Relaxed surfaces of TeGe3Se2 (P-3m1)

Miller indices refer to the conventional cell with roughly a = 3.8 Å, c = 23.6 Å. A slab's termination, or an adsorbate's site, needn't be the most stable one. Unless it was free, the lattice is the bulk crystal's, which may come from another functional.

A (0001) slab (6 Ge, 4 Se and 2 Te atoms), relaxed in r2SCAN+rVV10:
12
Lattice="3.8466 0 0 -1.9233 3.3313 0 0 0 34.8301" pbc="T T F"
Se 0 2.221 7.103
Ge 0 0 8.401
Ge 1.923 1.11 10.343
Se 0 2.221 11.65
Te 0 0 14.954
Ge 1.923 1.11 16.486
Ge 0 2.221 18.344
Te 0 0 19.876
Se 1.923 1.11 23.181
Ge 0 2.221 24.487
Ge 0 0 26.429
Se 1.923 1.11 27.727

A (10-11) slab (24 Ge, 16 Se and 8 Te atoms), relaxed in r2SCAN+rVV10:
48
Lattice="3.8466 0 0 1.9233 23.8688 0 0 0 26.6638" pbc="T T F"
Ge 1.923 22.671 7.231
Ge 1.923 6.99 7.527
Ge 3.847 14.66 7.692
Te 3.847 20.934 7.983
Se 3.847 5.432 8.156
Te 1.923 2.043 8.252
Se 1.923 13.109 8.339
Se 3.847 9.92 8.758
Se 1.923 17.593 8.868
Ge 3.847 0.516 9.145
Ge 1.923 8.611 9.541
Ge 3.847 16.303 9.692
Ge 3.847 6.288 10.51
Ge 3.847 21.985 10.507
Ge 1.923 14.003 10.678
Se 1.923 4.823 11.386
Te 1.923 20.376 11.519
Se 3.847 12.548 11.561
Te 3.847 1.411 11.717
Se 1.923 9.35 11.938
Se 3.847 17.07 12.088
Ge 3.847 7.921 12.843
Ge 3.847 23.698 12.769
Ge 1.923 15.646 13.011
Ge 1.923 5.898 13.653
Ge 3.847 13.623 13.82
Ge 1.923 21.715 13.895
Se 3.847 4.474 14.576
Se 1.923 12.195 14.725
Te 3.847 20.133 14.947
Te 1.923 1.168 15.145
Se 3.847 8.996 15.103
Se 1.923 16.721 15.278
Ge 1.923 7.542 15.986
Ge 3.847 15.256 16.154
Ge 1.923 23.427 16.157
Ge 3.847 5.241 16.971
Ge 1.923 12.933 17.122
Ge 3.847 21.028 17.519
Se 1.923 3.951 17.796
Se 3.847 11.625 17.906
Se 1.923 8.435 18.325
Te 1.923 19.501 18.412
Se 3.847 16.112 18.508
Te 3.847 0.61 18.68
Ge 3.847 6.885 18.972
Ge 1.923 14.554 19.137
Ge 3.847 22.742 19.433

A (01-12) slab (24 Ge, 16 Se and 8 Te atoms), relaxed in r2SCAN+rVV10:
48
Lattice="3.8466 0 0 0 24.5563 0 0 0 25.5705" pbc="T T F"
Te 0 2.56 6.869
Ge 1.923 23.75 7.085
Se 0 10.556 7.409
Ge 1.923 7.393 7.476
Se 0 18.481 7.456
Ge 1.923 15.328 7.574
Ge 1.923 1.48 8.267
Te 0 22.39 8.408
Se 0 6.235 8.696
Ge 1.923 9.698 8.668
Ge 1.923 17.652 8.734
Se 0 14.186 8.81
Te 1.923 3.231 10.362
Ge 0 24.274 10.371
Ge 0 7.987 10.477
Se 1.923 11.349 10.56
Ge 0 15.971 10.551
Se 1.923 19.352 10.593
Ge 0 2.102 11.889
Se 1.923 6.993 11.865
Se 1.923 14.99 11.944
Te 1.923 23.107 11.87
Ge 0 10.4 11.963
Ge 0 18.413 12.012
Ge 1.923 8.854 13.558
Se 0 12.278 13.626
Ge 1.923 16.868 13.608
Ge 1.923 0.61 13.682
Te 0 4.161 13.701
Se 0 20.275 13.705
Se 0 7.915 14.977
Ge 1.923 11.297 15.02
Se 0 15.918 15.01
Ge 1.923 19.281 15.093
Ge 1.923 2.993 15.2
Te 0 24.036 15.208
Ge 0 9.616 16.837
Se 1.923 13.082 16.761
Ge 0 17.57 16.903
Se 1.923 21.033 16.875
Te 1.923 4.878 17.163
Ge 0 1.231 17.304
Ge 0 11.94 17.997
Se 1.923 8.787 18.114
Ge 0 19.874 18.095
Se 1.923 16.711 18.162
Ge 0 3.518 18.486
Te 1.923 0.151 18.702

A (11-25) slab (42 Ge, 28 Se and 14 Te atoms), relaxed in r2SCAN+rVV10:
84
Lattice="6.6625 0 0 3.3313 25.5166 0 0 0 29.1383" pbc="T T F"
Se 2.371 12.005 7.553
Te 3.457 20.329 7.991
Ge 7.077 13.298 8.159
Ge 4.208 14.964 8.77
Ge 8.026 21.685 8.87
Se 2.229 16.329 9.133
Se 5.709 11.399 9.234
Ge 5.273 23.166 9.398
Se 1.142 3.083 9.575
Ge 3.503 12.562 9.579
Te 9.857 24.782 9.645
Te 6.76 19.501 9.945
Ge 5.818 4.316 10.219
Ge 7.777 14.594 10.341
Ge 4.493 20.855 10.329
Se 5.559 15.684 10.84
Ge 2.946 5.967 10.877
Se 2.35 10.788 10.989
Ge 8.816 22.858 11.064
Se 4.461 2.383 11.258
Se 0.981 7.337 11.303
Ge 6.751 11.977 11.453
Ge 2.253 3.537 11.636
Te 6.54 24.129 11.64
Te 3.396 18.876 11.855
Ge 4.52 13.797 12.163
Ge 6.515 5.551 12.432
Ge 7.775 20.215 12.364
Se 2.27 15.001 12.589
Se 5.613 10.096 12.713
Se 1.08 1.726 13.018
Se 4.304 6.632 12.96
Ge 5.546 22.029 13.038
Ge 3.409 11.353 13.202
Ge 5.49 2.902 13.503
Te 3.262 23.393 13.505
Te 6.701 18.125 13.723
Ge 7.858 13.106 13.891
Ge 3.257 4.718 14.22
Ge 4.466 19.592 14.247
Se 5.636 14.363 14.373
Se 2.326 9.459 14.475
Se 1.005 5.91 14.664
Se 4.358 1.006 14.766
Ge 6.737 10.651 14.918
Ge 8.859 21.294 14.891
Ge 2.136 2.263 15.247
Te 6.625 22.76 15.415
Ge 4.504 12.467 15.636
Te 3.4 17.493 15.633
Ge 6.585 4.016 15.936
Se 2.252 13.643 16.12
Ge 7.779 18.856 16.101
Se 5.689 8.736 16.179
Se 4.381 5.273 16.425
Se 1.062 0.368 16.549
Ge 3.478 9.818 16.706
Ge 5.55 20.67 16.774
Ge 5.474 1.571 16.976
Te 3.267 22.01 17.284
Ge 7.741 11.832 17.502
Te 6.785 16.756 17.498
Ge 3.243 3.392 17.685
Se 2.35 8.032 17.835
Se 5.533 12.986 17.88
Se 0.981 4.581 18.15
Ge 4.509 18.028 18.074
Ge 7.048 9.402 18.261
Se 7.766 25.202 18.298
Ge 2.217 0.775 18.798
Ge 8.832 20.031 18.809
Ge 4.176 11.053 18.919
Te 6.566 21.385 19.193
Te 3.468 16.104 19.493
Ge 6.491 2.807 19.559
Se 2.19 12.286 19.563
Ge 8.052 17.719 19.74
Se 4.285 3.97 19.904
Se 4.434 24.556 20.005
Ge 5.299 19.2 20.269
Ge 5.786 0.404 20.368
Ge 2.917 2.071 20.979
Te 3.206 20.556 21.147
Se 0.961 3.364 21.585

A (11-25) slab (42 Ge, 28 Se and 14 Te atoms), relaxed in r2SCAN+rVV10:
84
Lattice="6.6625 0 0 3.3313 25.5166 0 0 0 27.7395" pbc="T T F"
Se 1.158 4.288 7.334
Te 6.786 21.201 7.294
Ge 5.876 5.606 7.951
Ge 4.692 22.53 8.199
Se 2.342 12.245 8.408
Ge 2.991 7.257 8.592
Ge 8.608 23.994 8.756
Te 3.183 0.076 9.006
Se 4.514 3.699 8.989
Se 7.694 8.627 9.012
Ge 7.024 13.496 9.033
Te 3.444 20.311 9.226
Ge 2.294 4.835 9.356
Ge 7.832 21.654 9.642
Ge 4.162 15.157 9.681
Se 5.656 11.583 10.093
Se 2.179 16.512 10.052
Ge 6.566 6.86 10.152
Ge 5.484 23.65 10.416
Ge 3.455 12.744 10.46
Se 4.351 7.944 10.664
Se 1.135 3.04 10.752
Te 9.873 24.91 11.023
Te 6.721 19.643 11.111
Ge 5.545 4.226 11.228
Ge 7.728 14.753 11.236
Ge 4.444 20.98 11.659
Se 5.52 15.85 11.764
Se 2.29 10.949 11.852
Ge 3.311 6.038 11.952
Ge 6.697 12.118 12.328
Se 1.056 7.232 12.399
Ge 8.876 22.767 12.365
Se 4.403 2.325 12.481
Te 6.596 24.129 12.859
Ge 2.196 3.581 12.974
Te 3.374 18.871 12.989
Ge 4.476 13.937 13.056
Se 2.216 15.132 13.481
Ge 7.801 20.314 13.53
Se 5.566 10.225 13.581
Ge 6.645 5.332 13.671
Ge 3.349 11.487 14.069
Se 4.428 6.593 14.159
Ge 5.524 22.021 14.21
Se 1.115 1.686 14.258
Ge 5.517 2.881 14.684
Ge 7.798 13.237 14.765
Te 3.289 23.464 14.751
Te 6.729 18.206 14.88
Se 2.275 9.586 15.34
Se 5.591 14.494 15.258
Ge 3.297 4.7 15.411
Ge 4.449 19.568 15.375
Ge 6.682 10.78 15.788
Se 1.042 5.87 15.887
Se 4.474 0.968 15.976
Ge 8.881 21.355 16.081
Ge 2.266 2.065 16.503
Ge 4.449 12.593 16.512
Te 6.604 22.692 16.629
Te 3.453 17.425 16.716
Se 2.196 13.779 16.987
Se 5.642 8.874 17.075
Ge 6.539 4.075 17.28
Ge 7.841 18.686 17.323
Se 4.337 5.236 17.647
Ge 3.428 9.958 17.588
Se 1.152 0.307 17.687
Ge 5.832 1.661 18.059
Ge 5.494 20.681 18.098
Ge 7.7 11.983 18.383
Te 3.219 22.024 18.513
Ge 2.97 3.323 18.706
Se 2.3 8.191 18.727
Te 6.81 16.742 18.733
Se 5.48 13.12 18.751
Ge 4.717 18.341 18.983
Ge 7.003 9.561 19.148
Se 0.989 4.573 19.332
Ge 8.633 19.805 19.541
Ge 4.118 11.212 19.789
Se 2.174 12.53 20.405
Te 6.539 21.134 20.445

A (11-24) slab (36 Ge, 24 Se and 12 Te atoms), relaxed in r2SCAN+rVV10:
72
Lattice="6.6625 0 0 0 24.8557 0 0 0 26.1134" pbc="T T F"
Se 2.353 12.506 7.475
Te 3.466 20.764 7.46
Ge 0.402 13.833 8.025
Ge 1.372 22.162 8.253
Se 4.487 4.239 8.41
Ge 4.194 15.508 8.546
Ge 5.269 23.666 8.686
Te 3.195 0.44 8.792
Se 2.217 16.89 8.791
Ge 2.501 5.492 8.999
Se 5.704 11.986 9.215
Ge 6.293 7.177 9.533
Ge 3.484 13.152 9.474
Te 0.103 20.046 9.484
Se 4.326 8.565 9.84
Ge 4.497 21.419 9.769
Ge 1.101 15.245 10.126
Se 1.142 3.62 10.176
Ge 5.598 4.807 10.445
Ge 2.156 23.485 10.358
Se 5.546 16.352 10.59
Te 6.542 24.777 10.872
Se 2.32 11.492 10.976
Ge 3.2 6.88 11.113
Ge 0.083 12.717 11.39
Te 3.399 19.548 11.392
Se 0.992 7.993 11.579
Ge 1.127 20.94 11.839
Se 4.431 3.119 11.932
Ge 4.491 14.521 11.978
Se 2.244 15.775 12.316
Ge 2.186 4.329 12.358
Ge 5.534 22.753 12.378
Te 3.264 24.194 12.73
Se 5.648 10.923 12.817
Ge 6.589 6.152 12.941
Ge 3.405 12.155 13.172
Se 4.346 7.385 13.296
Te 0.067 18.969 13.384
Ge 4.46 20.411 13.735
Se 1.087 2.533 13.798
Ge 1.145 13.978 13.755
Ge 5.503 3.786 14.135
Se 5.563 15.189 14.181
Ge 2.205 22.223 14.275
Se 2.34 10.315 14.534
Ge 3.248 5.59 14.724
Te 6.595 23.615 14.721
Ge 0.131 11.427 15
Se 1.011 6.816 15.137
Te 3.452 18.386 15.241
Se 4.448 1.955 15.524
Ge 4.396 13.501 15.668
Ge 1.175 19.678 15.756
Se 2.189 14.688 15.937
Ge 2.23 3.062 15.988
Se 5.668 9.743 16.274
Ge 5.497 21.744 16.344
Ge 6.509 5.155 16.64
Ge 3.701 11.131 16.58
Te 3.229 23.117 16.63
Se 4.29 6.321 16.898
Ge 0.83 12.816 17.115
Se 1.115 1.418 17.322
Te 0.136 17.868 17.321
Ge 4.724 19.497 17.428
Ge 5.8 2.8 17.568
Se 5.507 14.069 17.704
Ge 1.959 21.001 17.86
Ge 2.93 4.474 18.088
Se 0.979 5.801 18.639
Te 6.528 22.399 18.654

A (12-32) slab (54 Ge, 36 Se and 18 Te atoms), relaxed in r2SCAN+rVV10:
108
Lattice="10.1772 0 0 2.9078 23.7689 0 0 0 24.9367" pbc="T T F"
Te 10.185 2.359 6.816
Ge 11.087 22.991 7.144
Se 4.22 10.344 7.377
Se 8.636 17.995 7.38
Te 3.038 21.412 7.407
Ge 2.326 7.215 7.522
Ge 6.757 14.903 7.583
Ge 1.892 0.792 7.787
Se 4.322 5.845 7.811
Se 8.745 13.527 7.891
Ge 6.112 8.987 8.01
Ge 10.541 16.678 8.048
Te 6.431 2.681 8.112
Se 10.82 10.533 8.504
Se 5.064 18.243 8.529
Ge 7.446 23.153 8.518
Ge 8.603 1.304 8.602
Ge 8.887 7.314 8.699
Ge 3.145 15.032 8.757
Te 9.536 21.515 8.853
Ge 2.707 9.353 8.963
Ge 7.128 17.059 9.003
Se 0.756 5.928 9.133
Se 5.183 13.642 9.216
Ge 3.696 22.888 9.449
Te 2.839 2.67 9.576
Ge 5.123 7.167 9.624
Ge 9.554 14.879 9.677
Se 7.196 10.548 9.772
Se 11.619 18.281 9.789
Ge 5.155 1.418 10.004
Ge 9.437 9.428 10.143
Se 7.326 6.032 10.247
Ge 3.683 17.162 10.185
Te 5.937 21.636 10.199
Se 11.76 13.761 10.311
Te 9.406 2.754 10.776
Ge 10.193 23.191 10.886
Ge 1.467 7.427 10.971
Se 3.593 10.637 10.965
Ge 5.902 15.168 11.019
Se 8.024 18.378 10.988
Ge 1.435 1.349 11.489
Se 3.673 6.182 11.458
Ge 5.764 9.388 11.527
Se 8.106 13.92 11.514
Te 12.437 21.766 11.452
Ge 10.198 17.135 11.565
Se 10.12 10.768 12.138
Te 5.785 2.944 12.155
Ge 7.943 7.555 12.177
Ge 2.201 15.304 12.215
Se 4.373 18.515 12.182
Ge 6.529 23.351 12.24
Ge 8.01 1.485 12.696
Ge 2.161 9.532 12.722
Se 10.166 6.321 12.755
Se 4.418 14.068 12.798
Ge 6.595 17.281 12.76
Te 8.753 21.892 12.781
Ge 4.341 7.701 13.371
Se 6.433 10.916 13.423
Ge 8.774 15.449 13.41
Ge 2.927 23.487 13.448
Te 2.102 3.07 13.485
Se 10.866 18.655 13.479
Se 6.515 6.458 13.949
Ge 8.637 9.668 13.918
Se 10.946 14.2 13.972
Ge 2.895 17.409 13.966
Ge 4.346 1.645 14.05
Te 5.133 22.082 14.161
Se 2.779 11.075 14.626
Te 8.602 3.2 14.738
Se 7.213 18.804 14.69
Ge 10.855 7.674 14.752
Ge 5.101 15.408 14.793
Ge 9.384 23.418 14.933
Se 2.92 6.555 15.148
Se 7.342 14.288 15.164
Ge 4.985 9.957 15.259
Ge 9.416 17.669 15.313
Te 11.7 22.166 15.361
Ge 0.666 1.949 15.487
Se 9.356 11.194 15.721
Se 3.606 18.908 15.803
Ge 7.411 7.778 15.933
Ge 11.832 15.483 15.974
Te 5.003 3.321 16.084
Ge 1.216 9.804 16.18
Ge 5.652 17.522 16.237
Ge 5.936 23.532 16.334
Ge 7.093 1.683 16.418
Se 9.475 6.594 16.408
Se 3.719 14.303 16.433
Te 8.108 22.155 16.825
Ge 3.998 8.158 16.889
Ge 8.427 15.849 16.927
Se 5.794 11.309 17.046
Ge 9.74 0.275 17.15
Se 10.217 18.991 17.126
Ge 7.782 9.934 17.353
Ge 12.212 17.621 17.415
Te 1.324 3.424 17.53
Se 5.903 6.841 17.556
Se 10.319 14.492 17.56
Ge 3.452 1.845 17.793
Te 4.354 22.477 18.12
